Relaxed structures from a DFT study of Fe in place of Ti paired with a vacancy of O at the 180° domain wall on (100) in tetragonal BaTiO3

They can include metastable forms and reference structures, such as a clean host or a free molecule. Learned potentials proposed many of the starting structures, and made any amorphous part.

The defect with the wall at one place (Ba36FeO107Ti35, charge +1, net moment 5 μB), relaxed in r2SCAN+rVV10:
179
Lattice="8.3186 0 0 0 7.8106 0 -0.0004 0 35.1627" pbc="T T T"
Ba 4.15 0.019 0.005
Ba 8.312 0.02 0.004
O 2.07 1.972 -0.002
Ba 4.15 3.925 0.005
Ba 8.312 3.924 0.004
O 2.07 5.877 -0.002
O 2.121 0.019 1.952
O 6.281 0.019 1.951
O 0.109 1.972 1.96
Ti 1.938 1.972 1.962
O 4.27 1.972 1.96
Ti 6.098 1.972 1.963
O 2.121 3.924 1.952
O 6.281 3.925 1.951
O 0.109 5.877 1.959
Ti 1.938 5.877 1.96
O 4.27 5.877 1.96
Ti 6.098 5.878 1.963
Ba 4.091 0.019 3.911
Ba 8.253 0.019 3.911
O 2.117 1.972 3.911
O 6.276 1.972 3.911
Ba 4.091 3.925 3.911
Ba 8.253 3.925 3.911
O 2.117 5.877 3.911
O 6.276 5.877 3.911
O 2.114 0.02 5.866
O 6.274 0.019 5.867
O 0.109 1.972 5.865
Ti 1.932 1.972 5.861
O 4.27 1.972 5.865
Ti 6.093 1.972 5.86
O 2.114 3.924 5.866
O 6.274 3.925 5.867
O 0.109 5.877 5.865
Ti 1.932 5.877 5.862
O 4.27 5.877 5.865
Ti 6.093 5.877 5.859
Ba 4.091 0.019 7.815
Ba 8.254 0.019 7.816
O 2.117 1.972 7.822
O 6.277 1.972 7.824
Ba 4.091 3.925 7.815
Ba 8.254 3.925 7.816
O 2.117 5.877 7.822
O 6.277 5.877 7.824
O 2.122 0.02 9.781
O 6.282 0.019 9.784
O 0.11 1.972 9.771
Ti 1.939 1.972 9.76
O 4.271 1.972 9.769
Ti 6.099 1.973 9.758
O 2.122 3.924 9.78
O 6.282 3.924 9.784
O 0.109 5.877 9.771
Ti 1.939 5.877 9.764
O 4.272 5.877 9.771
Ti 6.1 5.878 9.755
Ba 4.151 0.019 11.721
Ba 8.314 0.02 11.722
O 2.072 1.972 11.735
O 6.227 1.972 11.741
Ba 4.151 3.925 11.721
Ba 8.314 3.925 11.722
O 2.07 5.877 11.736
O 6.231 5.877 11.742
O 2.021 0.019 13.688
O 6.176 0.018 13.698
Ti 2.203 1.973 13.666
O 4.033 1.972 13.694
Ti 6.356 1.973 13.663
O 8.185 1.972 13.687
O 2.021 3.925 13.688
O 6.176 3.925 13.698
Ti 2.204 5.878 13.676
O 4.035 5.877 13.689
Ti 6.356 5.878 13.659
O 8.186 5.877 13.694
Ba 0.043 0.02 15.62
Ba 4.197 0.013 15.631
O 2.01 1.972 15.642
Ba 0.044 3.924 15.62
Ba 4.197 3.931 15.631
O 6.18 1.972 15.661
O 2.031 5.877 15.651
O 6.175 5.877 15.667
O 2.018 0.022 17.593
O 6.171 0.015 17.621
Ti 2.187 1.972 17.563
O 4.025 1.972 17.585
Ti 6.344 1.972 17.57
O 8.181 1.972 17.611
O 2.018 3.922 17.593
O 6.171 3.928 17.621
Ti 2.186 5.877 17.596
O 4.023 5.877 17.646
Ti 6.369 5.877 17.564
O 8.191 5.877 17.576
Ba 0.031 0.039 19.512
Ba 4.158 0.058 19.51
O 2.017 1.972 19.535
Ba 0.032 3.905 19.512
Ba 4.158 3.886 19.51
O 6.155 1.972 19.564
O 1.945 5.877 19.556
O 6.311 5.877 19.614
O 1.958 0.016 21.494
Ti 2.168 1.972 21.493
O 4.012 1.972 21.493
Ti 6.376 1.972 21.493
O 8.193 1.972 21.493
O 1.959 3.928 21.494
O 6.276 3.964 21.494
Fe 2.239 5.877 21.493
O 4.162 5.877 21.493
Ti 5.971 5.878 21.493
O 6.276 7.79 21.494
O 6.153 1.972 23.423
O 1.943 5.877 23.43
O 6.31 5.877 23.373
Ba 0.03 0.039 23.474
Ba 4.157 0.058 23.476
O 2.015 1.972 23.451
Ba 0.03 3.905 23.474
Ba 4.157 3.886 23.476
O 4.021 5.877 25.34
O 2.016 0.022 25.393
O 6.169 0.015 25.366
Ti 2.184 1.972 25.423
O 4.022 1.972 25.401
Ti 6.341 1.972 25.415
O 8.179 1.972 25.375
O 2.016 3.922 25.393
O 6.169 3.929 25.366
Ti 2.184 5.877 25.389
Ti 6.367 5.877 25.421
O 8.189 5.877 25.41
O 2.005 1.972 27.344
O 6.176 1.972 27.325
O 2.027 5.877 27.335
O 6.171 5.877 27.32
Ba 0.041 0.02 27.365
Ba 4.195 0.013 27.354
Ba 0.041 3.924 27.365
Ba 4.195 3.931 27.354
O 2.022 0.019 29.294
O 6.177 0.018 29.284
Ti 2.204 1.972 29.319
O 4.028 1.972 29.294
Ti 6.356 1.972 29.322
O 8.18 1.972 29.301
O 2.022 3.925 29.294
O 6.177 3.925 29.284
Ti 2.204 5.877 29.309
O 4.03 5.877 29.299
Ti 6.357 5.877 29.326
O 8.181 5.877 29.294
O 2.022 1.972 31.247
O 6.176 1.972 31.242
O 2.02 5.877 31.247
O 6.181 5.877 31.241
Ba 0.046 0.019 31.262
Ba 4.202 0.019 31.261
Ba 0.046 3.925 31.262
Ba 4.202 3.925 31.261
O 2.019 0.02 33.207
O 6.178 0.019 33.203
Ti 2.202 1.972 33.219
O 4.031 1.972 33.205
Ti 6.359 1.972 33.221
O 8.188 1.972 33.203
O 2.019 3.924 33.207
O 6.178 3.925 33.203
Ti 2.202 5.877 33.215
O 4.031 5.877 33.203
Ti 6.359 5.877 33.224
O 8.188 5.877 33.204
O 6.229 1.972 35.158
O 6.229 5.877 35.158

The defect with the wall at one place (Ba36FeO107Ti35, charge +1, net moment 5 μB), relaxed in r2SCAN+rVV10:
179
Lattice="8.3186 0 0 0 7.8106 0 -0.0004 0 35.1627" pbc="T T T"
Ba 4.135 0.019 -0.002
Ba 8.298 0.018 -0.002
O 2.062 1.971 0.012
O 6.218 1.971 0.017
Ba 4.135 3.924 -0.002
Ba 8.298 3.925 -0.002
O 2.058 5.877 0.013
O 6.22 5.876 0.019
Ti 1.931 1.972 1.94
Ti 6.088 1.972 1.943
Ti 6.09 5.877 1.933
O 2.111 0.019 1.966
O 6.27 0.017 1.974
O 0.101 1.971 1.963
O 4.259 1.971 1.972
O 2.111 3.923 1.966
O 6.27 3.925 1.974
O 0.097 5.877 1.972
Ti 1.93 5.877 1.954
O 4.262 5.876 1.965
Ba 4.089 0.012 3.906
Ba 8.249 0.021 3.899
O 2.109 1.971 3.925
O 6.277 1.971 3.931
Ba 4.089 3.931 3.906
Ba 8.249 3.922 3.899
O 2.119 5.877 3.925
O 6.258 5.877 3.948
Ti 1.94 1.972 5.839
Ti 6.1 1.972 5.848
Ti 6.114 5.877 5.846
O 2.111 0.019 5.87
O 6.275 0.018 5.895
O 0.104 1.971 5.883
O 4.263 1.971 5.867
O 2.111 3.924 5.87
O 6.275 3.924 5.895
O 0.089 5.877 5.854
Ti 1.914 5.877 5.869
O 4.286 5.877 5.928
Ba 8.279 0.041 7.79
Ba 4.083 0.055 7.786
O 2.122 1.971 7.822
O 6.279 1.971 7.829
Ba 4.084 3.888 7.786
Ba 8.279 3.902 7.79
O 2.017 5.876 7.83
O 6.38 5.876 7.895
O 2.028 0.014 9.77
O 0.074 1.971 9.77
Ti 1.903 1.972 9.769
O 4.298 1.971 9.77
Ti 6.129 1.971 9.769
O 2.028 3.928 9.77
O 6.331 3.961 9.77
Fe 2.262 5.877 9.769
O 4.195 5.877 9.77
Ti 5.997 5.876 9.769
O 6.331 7.791 9.77
O 6.381 5.876 11.644
Ba 8.28 0.041 11.749
O 2.123 1.971 11.718
O 6.28 1.971 11.712
Ba 8.28 3.902 11.749
O 2.019 5.876 11.71
Ba 4.085 0.055 11.753
Ba 4.085 3.889 11.753
O 6.276 0.018 13.645
O 6.276 3.924 13.645
O 4.288 5.877 13.612
O 2.113 0.019 13.669
O 0.106 1.971 13.657
Ti 1.942 1.972 13.699
O 4.265 1.971 13.673
Ti 6.102 1.973 13.69
O 2.113 3.923 13.669
O 0.091 5.876 13.686
Ti 1.916 5.877 13.67
Ti 6.117 5.878 13.693
Ba 4.091 0.012 15.632
Ba 8.252 0.021 15.639
O 2.113 1.971 15.615
O 6.28 1.971 15.609
Ba 4.091 3.931 15.632
Ba 8.252 3.922 15.639
O 2.123 5.877 15.614
O 6.262 5.876 15.592
O 2.11 0.019 17.57
O 6.269 0.016 17.562
O 0.106 1.971 17.578
Ti 1.931 1.972 17.598
O 4.264 1.971 17.57
Ti 6.087 1.972 17.594
O 2.11 3.923 17.57
O 6.269 3.925 17.562
O 0.102 5.877 17.569
Ti 1.929 5.877 17.584
O 4.266 5.877 17.576
Ti 6.089 5.877 17.604
Ba 4.084 0.019 19.538
Ba 8.247 0.019 19.537
O 2.112 1.971 19.524
O 6.268 1.971 19.519
Ba 4.084 3.925 19.538
Ba 8.247 3.924 19.537
O 2.108 5.877 19.524
O 6.269 5.876 19.517
O 2.111 0.019 21.483
O 6.271 0.018 21.48
O 0.1 1.971 21.48
Ti 1.929 1.972 21.496
O 4.261 1.971 21.481
Ti 6.089 1.972 21.495
O 2.111 3.924 21.483
O 6.271 3.924 21.48
O 0.098 5.877 21.48
Ti 1.928 5.877 21.49
O 4.262 5.877 21.48
Ti 6.09 5.877 21.501
Ba 4.137 0.019 23.443
Ba 8.299 0.019 23.444
O 2.06 1.971 23.437
O 6.22 1.971 23.435
Ba 4.137 3.924 23.443
Ba 8.299 3.924 23.444
O 2.06 5.876 23.437
O 6.22 5.876 23.435
O 2.01 0.019 25.392
O 6.168 0.018 25.391
Ti 2.192 1.972 25.401
O 4.021 1.971 25.399
Ti 6.351 1.972 25.401
O 8.18 1.971 25.399
O 2.01 3.923 25.392
O 6.168 3.924 25.391
Ti 2.193 5.877 25.399
O 4.022 5.877 25.399
Ti 6.351 5.877 25.402
O 8.179 5.876 25.399
Ba 0.039 0.019 27.35
Ba 4.196 0.019 27.35
Ba 0.039 3.924 27.35
Ba 4.196 3.924 27.35
O 2.014 1.971 27.351
O 6.173 1.971 27.351
O 2.014 5.876 27.351
O 6.173 5.876 27.351
O 2.016 0.019 29.306
O 6.175 0.018 29.307
Ti 2.198 1.972 29.299
O 4.021 1.971 29.305
Ti 6.356 1.972 29.299
O 8.179 1.971 29.304
O 2.016 3.923 29.306
O 6.175 3.924 29.307
Ti 2.198 5.877 29.301
O 4.021 5.877 29.305
Ti 6.356 5.877 29.298
O 8.178 5.877 29.305
Ba 0.039 0.019 31.254
Ba 4.195 0.019 31.255
O 2.013 1.971 31.262
O 6.172 1.971 31.264
Ba 0.039 3.924 31.254
Ba 4.195 3.924 31.255
O 2.013 5.876 31.262
O 6.172 5.876 31.264
O 2.008 0.019 33.22
O 6.166 0.018 33.224
Ti 2.191 1.972 33.197
O 4.02 1.971 33.209
Ti 6.349 1.972 33.198
O 8.178 1.971 33.211
O 2.008 3.923 33.22
O 6.166 3.924 33.224
Ti 2.191 5.877 33.204
O 4.021 5.877 33.211
Ti 6.349 5.877 33.193
O 8.177 5.877 33.21

The defect with the wall at one place (Ba36FeO107Ti35, charge +1, net moment 5 μB), relaxed in r2SCAN+rVV10:
179
Lattice="8.3186 0 0 0 7.8106 0 -0.0004 0 35.1627" pbc="T T T"
Ba 4.146 0.019 0.001
Ba 8.308 0.019 0.001
O 2.068 1.972 0.002
O 6.227 1.972 0.002
Ba 4.146 3.924 0.001
Ba 8.308 3.925 0.001
O 2.068 5.877 0.002
O 6.227 5.877 0.002
O 2.118 0.019 1.956
O 6.277 0.019 1.957
O 0.106 1.972 1.96
Ti 1.935 1.972 1.953
O 4.267 1.972 1.961
Ti 6.095 1.972 1.952
O 2.118 3.924 1.956
O 6.277 3.924 1.957
O 0.106 5.877 1.961
Ti 1.935 5.877 1.954
O 4.267 5.877 1.96
Ti 6.096 5.877 1.951
Ba 4.089 0.019 3.907
Ba 8.251 0.019 3.907
O 2.114 1.972 3.915
O 6.274 1.972 3.917
Ba 4.089 3.925 3.907
Ba 8.251 3.924 3.907
O 2.115 5.877 3.915
O 6.274 5.877 3.918
Ti 6.092 5.877 5.848
O 2.112 0.019 5.87
O 6.273 0.019 5.874
O 0.107 1.972 5.867
Ti 1.931 1.972 5.852
O 4.268 1.972 5.865
Ti 6.091 1.972 5.85
O 2.112 3.924 5.87
O 6.273 3.925 5.874
O 0.106 5.877 5.866
Ti 1.93 5.877 5.857
O 4.269 5.877 5.867
Ba 4.09 0.019 7.811
Ba 8.253 0.019 7.812
O 2.118 1.972 7.825
O 6.273 1.972 7.832
Ba 4.09 3.925 7.811
Ba 8.253 3.925 7.812
O 2.115 5.877 7.827
O 6.277 5.877 7.833
Ti 6.101 5.877 9.745
O 2.122 0.019 9.784
O 6.282 0.018 9.793
O 0.109 1.972 9.768
Ti 1.939 1.972 9.751
O 4.269 1.972 9.777
Ti 6.098 1.972 9.751
O 2.122 3.924 9.784
O 6.282 3.925 9.793
O 0.108 5.877 9.778
Ti 1.94 5.877 9.763
O 4.272 5.877 9.771
Ba 4.149 0.013 11.719
Ba 8.314 0.022 11.713
O 2.063 1.972 11.734
Ba 4.149 3.931 11.719
Ba 8.314 3.923 11.713
O 2.081 5.877 11.742
O 6.232 1.971 11.751
O 6.224 5.876 11.757
O 2.019 0.022 13.683
O 6.173 0.014 13.71
Ti 2.189 1.973 13.655
O 4.033 1.972 13.681
Ti 6.343 1.973 13.663
O 8.187 1.972 13.707
O 2.019 3.921 13.683
O 6.173 3.927 13.71
Ti 2.187 5.878 13.689
O 4.03 5.877 13.741
Ti 6.37 5.878 13.657
O 8.198 5.877 13.672
Ba 0.035 0.039 15.605
Ba 4.162 0.058 15.602
O 2.023 1.972 15.629
Ba 0.036 3.905 15.605
Ba 4.162 3.887 15.602
O 1.952 5.877 15.65
O 6.16 1.971 15.657
O 6.317 5.876 15.708
O 1.962 0.016 17.587
Ti 2.172 1.972 17.586
O 4.016 1.972 17.587
Ti 6.379 1.973 17.586
O 8.196 1.972 17.587
O 1.962 3.928 17.587
O 6.279 3.964 17.587
Fe 2.243 5.877 17.586
O 4.166 5.877 17.587
Ti 5.975 5.878 17.587
O 6.28 7.789 17.587
O 2.019 1.972 19.545
O 6.157 1.971 19.518
O 1.946 5.877 19.524
O 6.312 5.876 19.467
Ba 0.033 0.039 19.567
Ba 4.16 0.058 19.57
Ba 0.033 3.905 19.567
Ba 4.16 3.886 19.57
O 4.023 5.877 21.434
O 2.018 0.022 21.487
O 6.172 0.014 21.46
Ti 2.187 1.972 21.516
O 4.025 1.972 21.495
Ti 6.344 1.973 21.508
O 8.181 1.972 21.469
O 2.018 3.921 21.487
O 6.172 3.928 21.46
Ti 2.186 5.878 21.482
Ti 6.369 5.878 21.514
O 8.191 5.877 21.504
Ba 4.196 0.013 23.447
O 2.007 1.972 23.438
O 6.178 1.971 23.419
Ba 4.196 3.931 23.447
O 2.028 5.877 23.429
O 6.172 5.877 23.413
Ba 0.043 0.02 23.459
Ba 0.043 3.924 23.459
O 2.022 0.019 25.387
O 6.178 0.018 25.378
Ti 2.204 1.972 25.412
O 4.028 1.972 25.387
Ti 6.357 1.972 25.415
O 8.181 1.972 25.395
O 2.022 3.924 25.387
O 6.178 3.925 25.378
Ti 2.205 5.877 25.402
O 4.031 5.877 25.393
Ti 6.358 5.877 25.419
O 8.182 5.877 25.388
O 2.021 1.972 27.341
O 6.175 1.972 27.336
O 2.019 5.877 27.34
O 6.18 5.877 27.335
Ba 0.047 0.019 27.355
Ba 4.202 0.019 27.354
Ba 0.047 3.925 27.355
Ba 4.202 3.925 27.354
O 2.023 0.019 29.296
O 6.182 0.019 29.293
Ti 2.205 1.972 29.311
O 4.029 1.972 29.3
Ti 6.363 1.972 29.313
O 8.186 1.972 29.299
O 2.023 3.924 29.296
O 6.182 3.925 29.293
Ti 2.205 5.877 29.307
O 4.029 5.877 29.299
Ti 6.363 5.877 29.316
O 8.186 5.877 29.3
O 6.18 1.972 31.249
O 6.18 5.877 31.249
Ba 0.047 0.019 31.258
Ba 4.204 0.019 31.258
O 2.021 1.972 31.251
Ba 0.047 3.924 31.258
Ba 4.204 3.925 31.258
O 2.022 5.877 31.251
O 2.018 0.019 33.21
O 6.176 0.019 33.209
Ti 2.2 1.972 33.211
O 4.029 1.972 33.205
Ti 6.359 1.972 33.211
O 8.187 1.972 33.205
O 2.018 3.924 33.21
O 6.176 3.924 33.209
Ti 2.2 5.877 33.209
O 4.029 5.877 33.205
Ti 6.359 5.877 33.212
O 8.187 5.877 33.205

The defect with the wall at one place (Ba36FeO107Ti35, charge +1, net moment 5 μB), relaxed in r2SCAN+rVV10:
179
Lattice="8.3186 0 0 0 7.8106 0 -0.0004 0 35.1627" pbc="T T T"
Ba 4.145 0.019 0.001
Ba 8.307 0.019 0.001
O 2.067 1.972 0.002
O 6.226 1.972 0.002
Ba 4.145 3.924 0.001
Ba 8.307 3.924 0.001
O 2.067 5.877 0.002
O 6.226 5.877 0.002
O 2.116 0.019 1.956
O 6.276 0.019 1.957
O 0.104 1.972 1.961
Ti 1.933 1.972 1.954
O 4.265 1.972 1.961
Ti 6.094 1.972 1.954
O 2.116 3.924 1.956
O 6.276 3.925 1.957
O 0.104 5.877 1.961
Ti 1.933 5.877 1.955
O 4.266 5.877 1.961
Ti 6.094 5.877 1.951
Ba 4.086 0.019 3.907
Ba 8.248 0.019 3.908
O 2.112 1.972 3.916
O 6.272 1.972 3.918
Ba 4.086 3.925 3.907
Ba 8.248 3.924 3.908
O 2.112 5.877 3.916
O 6.271 5.877 3.919
Ti 6.089 5.877 5.848
O 2.109 0.019 5.87
O 6.27 0.019 5.875
O 0.104 1.972 5.867
Ti 1.928 1.972 5.854
O 4.265 1.972 5.866
Ti 6.088 1.972 5.853
O 2.109 3.924 5.87
O 6.27 3.925 5.875
O 0.103 5.877 5.867
Ti 1.927 5.877 5.858
O 4.266 5.877 5.867
Ba 4.085 0.019 7.811
Ba 8.249 0.019 7.813
O 2.115 1.972 7.825
O 6.27 1.972 7.832
Ba 4.085 3.925 7.811
Ba 8.249 3.925 7.813
O 2.112 5.877 7.827
O 6.273 5.877 7.834
Ti 6.091 5.878 9.744
O 2.111 0.019 9.78
O 6.27 0.017 9.79
O 0.105 1.972 9.771
Ti 1.93 1.972 9.753
O 4.265 1.972 9.78
Ti 6.088 1.972 9.753
O 2.111 3.924 9.78
O 6.27 3.926 9.79
O 0.103 5.877 9.781
Ti 1.93 5.877 9.765
O 4.269 5.877 9.774
Ba 4.09 0.013 11.717
Ba 8.252 0.022 11.711
O 2.107 1.972 11.732
O 6.276 1.971 11.744
Ba 4.09 3.932 11.717
Ba 8.252 3.923 11.711
O 2.125 5.877 11.737
O 6.265 5.876 11.761
O 2.114 0.019 13.681
O 6.278 0.019 13.711
O 0.093 1.972 13.692
Ti 1.936 1.973 13.651
O 4.257 1.972 13.671
Ti 6.098 1.974 13.656
O 2.113 3.924 13.681
O 6.278 3.922 13.711
O 0.094 5.877 13.667
Ti 1.921 5.878 13.681
O 4.294 5.877 13.741
Ti 6.124 5.879 13.658
Ba 8.305 0.045 15.606
Ba 4.107 0.058 15.595
O 2.073 1.972 15.624
Ba 4.107 3.886 15.595
Ba 8.305 3.899 15.605
O 2.021 5.877 15.642
O 6.211 1.97 15.653
O 6.386 5.876 15.712
O 1.957 0.015 17.58
Ti 2.171 1.972 17.588
O 4.02 1.971 17.589
Ti 6.375 1.972 17.585
O 8.199 1.972 17.59
O 1.957 3.928 17.58
O 6.272 3.96 17.586
Fe 2.247 5.877 17.586
O 4.171 5.877 17.578
Ti 5.979 5.877 17.578
O 6.272 7.793 17.586
O 2.023 1.972 19.542
O 6.16 1.971 19.52
O 1.953 5.877 19.521
O 6.321 5.876 19.459
Ba 0.035 0.039 19.566
Ba 4.165 0.057 19.567
Ba 0.035 3.905 19.566
Ba 4.165 3.888 19.567
O 4.027 5.877 21.433
O 2.021 0.022 21.485
O 6.175 0.013 21.458
Ti 2.19 1.972 21.516
O 4.028 1.972 21.494
Ti 6.347 1.973 21.506
O 8.185 1.972 21.468
O 2.021 3.921 21.485
O 6.175 3.928 21.458
Ti 2.19 5.878 21.482
Ti 6.373 5.878 21.513
O 8.195 5.877 21.502
Ba 4.199 0.013 23.446
O 2.01 1.972 23.436
O 6.181 1.971 23.419
Ba 4.199 3.931 23.446
O 2.031 5.877 23.427
O 6.176 5.877 23.411
Ba 0.045 0.02 23.457
Ba 0.045 3.924 23.457
O 2.025 0.019 25.386
O 6.18 0.018 25.377
Ti 2.206 1.972 25.412
O 4.03 1.972 25.387
Ti 6.359 1.972 25.413
O 8.183 1.972 25.394
O 2.025 3.924 25.386
O 6.18 3.925 25.377
Ti 2.207 5.877 25.402
O 4.033 5.877 25.392
Ti 6.36 5.878 25.418
O 8.184 5.877 25.387
O 2.022 1.972 27.34
O 6.177 1.972 27.335
O 2.021 5.877 27.339
O 6.182 5.877 27.334
Ba 0.048 0.019 27.354
Ba 4.204 0.019 27.353
Ba 0.048 3.925 27.354
Ba 4.204 3.925 27.353
O 2.024 0.019 29.296
O 6.183 0.019 29.293
Ti 2.206 1.972 29.312
O 4.03 1.972 29.3
Ti 6.364 1.972 29.313
O 8.187 1.972 29.299
O 2.024 3.924 29.296
O 6.183 3.925 29.293
Ti 2.206 5.877 29.307
O 4.03 5.877 29.298
Ti 6.364 5.877 29.316
O 8.187 5.877 29.3
O 6.181 1.972 31.249
O 6.181 5.877 31.248
Ba 0.047 0.019 31.258
Ba 4.204 0.019 31.258
O 2.021 1.972 31.25
Ba 0.047 3.924 31.258
Ba 4.204 3.925 31.258
O 2.022 5.877 31.25
O 2.017 0.019 33.21
O 6.176 0.019 33.209
Ti 2.2 1.972 33.211
O 4.029 1.972 33.205
Ti 6.358 1.972 33.212
O 8.187 1.972 33.205
O 2.017 3.924 33.21
O 6.176 3.924 33.209
Ti 2.2 5.877 33.21
O 4.029 5.877 33.205
Ti 6.358 5.877 33.212
O 8.186 5.877 33.205

The defect with the wall at one place (Ba36FeO107Ti35, charge +1, net moment 3 μB), relaxed in r2SCAN+rVV10:
179
Lattice="8.3186 0 0 0 7.8106 0 -0.0004 0 35.1627" pbc="T T T"
Ba 4.146 0.02 0.002
Ba 8.303 0.02 0.003
O 2.066 1.972 0.002
O 6.225 1.972 0.002
Ba 4.146 3.924 0.002
Ba 8.303 3.924 0.003
O 2.065 5.877 0.002
O 6.225 5.877 0.002
O 2.116 0.019 1.96
O 6.275 0.019 1.959
O 0.105 1.972 1.964
Ti 1.933 1.972 1.957
O 4.263 1.972 1.964
Ti 6.091 1.972 1.959
O 2.116 3.925 1.96
O 6.275 3.924 1.959
O 0.105 5.877 1.964
Ti 1.933 5.877 1.956
O 4.263 5.877 1.964
Ti 6.091 5.877 1.957
Ba 4.088 0.02 3.913
Ba 8.244 0.02 3.913
O 2.11 1.972 3.922
O 6.269 1.972 3.92
Ba 4.088 3.924 3.913
Ba 8.244 3.924 3.913
O 2.11 5.877 3.923
O 6.269 5.877 3.921
O 2.109 0.019 5.88
O 6.268 0.019 5.877
O 0.105 1.972 5.874
Ti 1.928 1.972 5.859
O 4.262 1.972 5.873
Ti 6.085 1.972 5.865
O 2.109 3.925 5.88
O 6.268 3.925 5.877
O 0.104 5.877 5.873
Ti 1.927 5.877 5.856
O 4.262 5.877 5.874
Ti 6.085 5.877 5.862
Ba 4.088 0.02 7.822
Ba 8.243 0.02 7.821
O 2.113 1.972 7.838
O 6.269 1.972 7.834
Ba 4.088 3.924 7.822
Ba 8.243 3.924 7.821
O 2.108 5.877 7.842
O 6.27 5.877 7.837
O 2.111 0.017 9.8
O 6.268 0.018 9.79
O 0.109 1.972 9.783
Ti 1.933 1.972 9.761
O 4.26 1.972 9.787
Ti 6.084 1.972 9.772
O 2.111 3.926 9.8
O 6.268 3.925 9.79
O 0.107 5.877 9.791
Ti 1.93 5.877 9.757
O 4.26 5.877 9.785
Ti 6.085 5.878 9.767
Ba 4.095 0.014 11.733
Ba 8.243 0.024 11.723
O 6.271 1.971 11.743
Ba 4.095 3.93 11.733
Ba 8.243 3.92 11.723
O 2.117 1.972 11.754
O 2.118 5.877 11.772
O 6.26 5.876 11.755
O 2.119 0.013 13.718
O 6.264 0.019 13.698
O 0.119 1.972 13.699
Ti 1.951 1.973 13.663
O 4.25 1.972 13.694
Ti 6.078 1.974 13.682
O 2.119 3.93 13.718
O 6.264 3.922 13.698
O 0.104 5.877 13.669
Ti 1.923 5.878 13.664
O 4.27 5.877 13.747
Ti 6.103 5.879 13.683
Ba 4.071 0.019 15.642
Ba 8.271 0.037 15.602
O 6.27 1.971 15.637
Ba 4.07 3.925 15.643
Ba 8.272 3.906 15.603
O 2.128 1.972 15.661
O 1.995 5.878 15.738
O 6.391 5.876 15.664
O 6.362 0.005 17.584
O 0.091 1.971 17.579
Ti 1.905 1.967 17.58
O 4.274 1.971 17.576
Ti 6.118 1.973 17.579
O 6.361 3.937 17.583
O 1.998 3.997 17.582
Fe 1.977 5.875 17.583
O 4.322 5.878 17.572
Ti 6.057 5.878 17.576
O 1.999 7.761 17.582
O 1.945 5.878 19.424
Ba 4.126 0.019 19.527
O 2.082 1.972 19.504
O 6.213 1.971 19.525
Ba 4.125 3.925 19.526
O 6.331 5.876 19.496
Ba 8.314 0.038 19.555
Ba 8.315 3.905 19.555
O 2.011 0.02 21.446
O 2.011 3.923 21.447
O 3.999 5.877 21.42
O 6.167 0.012 21.463
Ti 2.2 1.973 21.5
O 4.032 1.972 21.478
Ti 6.34 1.973 21.487
O 8.182 1.972 21.468
O 6.167 3.93 21.463
Ti 2.166 5.878 21.501
Ti 6.373 5.878 21.49
O 8.204 5.877 21.5
Ba 0.037 0.027 23.443
Ba 4.202 0.013 23.434
O 2.018 1.971 23.414
O 6.177 1.971 23.422
Ba 0.037 3.918 23.443
Ba 4.202 3.932 23.434
O 2.031 5.877 23.391
O 6.172 5.876 23.416
O 2.02 0.017 25.367
O 6.179 0.018 25.376
Ti 2.205 1.972 25.404
O 4.027 1.972 25.38
Ti 6.358 1.972 25.398
O 8.183 1.972 25.386
O 2.02 3.926 25.367
O 6.179 3.925 25.377
Ti 2.201 5.878 25.415
O 4.023 5.877 25.383
Ti 6.363 5.878 25.399
O 8.188 5.877 25.376
Ba 0.042 0.021 27.345
Ba 4.206 0.02 27.348
O 2.021 1.972 27.328
O 6.176 1.972 27.334
Ba 0.043 3.923 27.346
Ba 4.206 3.924 27.348
O 2.02 5.877 27.324
O 6.181 5.877 27.332
O 2.021 0.018 29.287
O 6.182 0.018 29.291
Ti 2.203 1.972 29.308
O 4.026 1.972 29.295
Ti 6.363 1.972 29.305
O 8.187 1.972 29.294
O 2.021 3.925 29.287
O 6.182 3.925 29.291
Ti 2.203 5.877 29.314
O 4.025 5.877 29.294
Ti 6.365 5.877 29.306
O 8.188 5.877 29.294
O 2.02 1.972 31.245
O 6.18 1.972 31.248
O 2.021 5.877 31.244
O 6.181 5.877 31.247
Ba 0.043 0.02 31.255
Ba 4.205 0.02 31.256
Ba 0.043 3.924 31.255
Ba 4.205 3.924 31.256
O 2.015 0.019 33.208
O 6.175 0.019 33.209
Ti 2.197 1.972 33.211
O 4.025 1.972 33.204
Ti 6.358 1.972 33.21
O 8.186 1.972 33.205
O 2.015 3.925 33.208
O 6.175 3.924 33.209
Ti 2.197 5.877 33.214
O 4.025 5.877 33.204
Ti 6.358 5.877 33.21
O 8.187 5.877 33.204
